Relaxed structures: HfSnO4

Biaxial strain was applied to HfSnO4 in the (100) plane. Positive strain is tensile. Indices refer to the conventional cell of the ordered crystal (Cmmm). On the tetragonal axes of the simpler crystal in which Sn and Hf aren't told apart, (100) is of the type {110}. The atoms and the rest of the lattice relaxed, so that the only stress is the imposed one.

HfSnO4 (Cmmm), relaxed in BEEF-vdW (VASP):
{"group": "Cmmm", "cell": {"a": 6.858, "b": 6.908, "c": 3.232}, "sites": [["Hf", "2a", 0, 0, 0], ["O", "4h", 0.1935, 0, 0.5], ["O", "4i", 0, 0.3047, 0], ["Sn", "2c", 0, 0.5, 0.5]]}

HfSnO4 (Cmmm), -0.75% biaxial strain in the (100) plane, relaxed in r2SCAN (VASP) (doubtful: two programs disagree under PBEsol):
{"group": "Cmmm", "cell": {"a": 6.768, "b": 6.791, "c": 3.173}, "sites": [["Hf", "2a", 0, 0, 0], ["O", "4g", 0.1948, 0.5, 0], ["O", "4j", 0, 0.1953, 0.5], ["Sn", "2c", 0, 0.5, 0.5]]}

HfSnO4 (Cmmm), -0.75% biaxial strain in the (100) plane, relaxed in PBEsol (Quantum ESPRESSO) (doubtful: two programs disagree under PBEsol):
{"group": "Cmmm", "cell": {"a": 6.784, "b": 6.802, "c": 3.178}, "sites": [["Hf", "2a", 0, 0, 0], ["O", "4g", 0.1946, 0.5, 0], ["O", "4j", 0, 0.1951, 0.5], ["Sn", "2c", 0, 0.5, 0.5]]}

HfSnO4 (Cmmm), -0.75% biaxial strain in the (100) plane, relaxed in BEEF-vdW (VASP):
{"group": "Cmmm", "cell": {"a": 6.856, "b": 6.878, "c": 3.208}, "sites": [["Hf", "2a", 0, 0, 0], ["O", "4g", 0.1953, 0.5, 0], ["O", "4j", 0, 0.194, 0.5], ["Sn", "2c", 0, 0.5, 0.5]]}

HfSnO4 (Cmmm), -1.5% biaxial strain in the (100) plane, relaxed in r2SCAN (VASP) (doubtful: two programs disagree under PBEsol):
{"group": "Cmmm", "cell": {"a": 6.717, "b": 6.813, "c": 3.15}, "sites": [["Hf", "2a", 0, 0, 0], ["O", "4g", 0.1949, 0.5, 0], ["O", "4j", 0, 0.1959, 0.5], ["Sn", "2c", 0, 0.5, 0.5]]}

HfSnO4 (Cmmm), -1.5% biaxial strain in the (100) plane, relaxed in PBEsol (Quantum ESPRESSO) (doubtful: two programs disagree under PBEsol):
{"group": "Cmmm", "cell": {"a": 6.733, "b": 6.825, "c": 3.154}, "sites": [["Hf", "2a", 0, 0, 0], ["O", "4g", 0.1946, 0.5, 0], ["O", "4j", 0, 0.1957, 0.5], ["Sn", "2c", 0, 0.5, 0.5]]}

HfSnO4 (Cmmm), -1.5% biaxial strain in the (100) plane, relaxed in BEEF-vdW (VASP):
{"group": "Cmmm", "cell": {"a": 6.804, "b": 6.899, "c": 3.183}, "sites": [["Hf", "2a", 0, 0, 0], ["O", "4g", 0.1953, 0.5, 0], ["O", "4j", 0, 0.1946, 0.5], ["Sn", "2c", 0, 0.5, 0.5]]}

HfSnO4 (Cmmm), -2.25% biaxial strain in the (100) plane, relaxed in r2SCAN (VASP) (doubtful: two programs disagree under PBEsol):
{"group": "Cmmm", "cell": {"a": 6.665, "b": 6.835, "c": 3.126}, "sites": [["Hf", "2a", 0, 0, 0], ["O", "4g", 0.1949, 0.5, 0], ["O", "4j", 0, 0.1965, 0.5], ["Sn", "2c", 0, 0.5, 0.5]]}

HfSnO4 (Cmmm), -2.25% biaxial strain in the (100) plane, relaxed in PBEsol (Quantum ESPRESSO) (doubtful: two programs disagree under PBEsol):
{"group": "Cmmm", "cell": {"a": 6.681, "b": 6.847, "c": 3.13}, "sites": [["Hf", "2a", 0, 0, 0], ["O", "4g", 0.1946, 0.5, 0], ["O", "4j", 0, 0.1964, 0.5], ["Sn", "2c", 0, 0.5, 0.5]]}

HfSnO4 (Cmmm), -2.25% biaxial strain in the (100) plane, relaxed in BEEF-vdW (VASP):
{"group": "Cmmm", "cell": {"a": 6.752, "b": 6.92, "c": 3.159}, "sites": [["Hf", "2a", 0, 0, 0], ["O", "4g", 0.1953, 0.5, 0], ["O", "4j", 0, 0.1952, 0.5], ["Sn", "2c", 0, 0.5, 0.5]]}

HfSnO4 (Cmmm), -2.25% biaxial strain in the (100) plane, other dimensions held, relaxed in r2SCAN (VASP) (doubtful: two programs disagree under PBEsol):
{"group": "Cmmm", "cell": {"a": 6.665, "b": 6.768, "c": 3.126}, "sites": [["Hf", "2a", 0, 0, 0], ["O", "4g", 0.1951, 0.5, 0], ["O", "4j", 0, 0.1966, 0.5], ["Sn", "2c", 0, 0.5, 0.5]]}

HfSnO4 (Cmmm), -2.25% biaxial strain in the (100) plane, other dimensions held, relaxed in PBEsol (Quantum ESPRESSO) (doubtful: two programs disagree under PBEsol):
{"group": "Cmmm", "cell": {"a": 6.681, "b": 6.78, "c": 3.13}, "sites": [["Hf", "2a", 0, 0, 0], ["O", "4g", 0.1949, 0.5, 0], ["O", "4j", 0, 0.1965, 0.5], ["Sn", "2c", 0, 0.5, 0.5]]}

HfSnO4 (Cmmm), -2.25% biaxial strain in the (100) plane, other dimensions held, relaxed in BEEF-vdW (VASP):
{"group": "Cmmm", "cell": {"a": 6.752, "b": 6.858, "c": 3.159}, "sites": [["Hf", "2a", 0, 0, 0], ["O", "4g", 0.1955, 0.5, 0], ["O", "4j", 0, 0.1954, 0.5], ["Sn", "2c", 0, 0.5, 0.5]]}
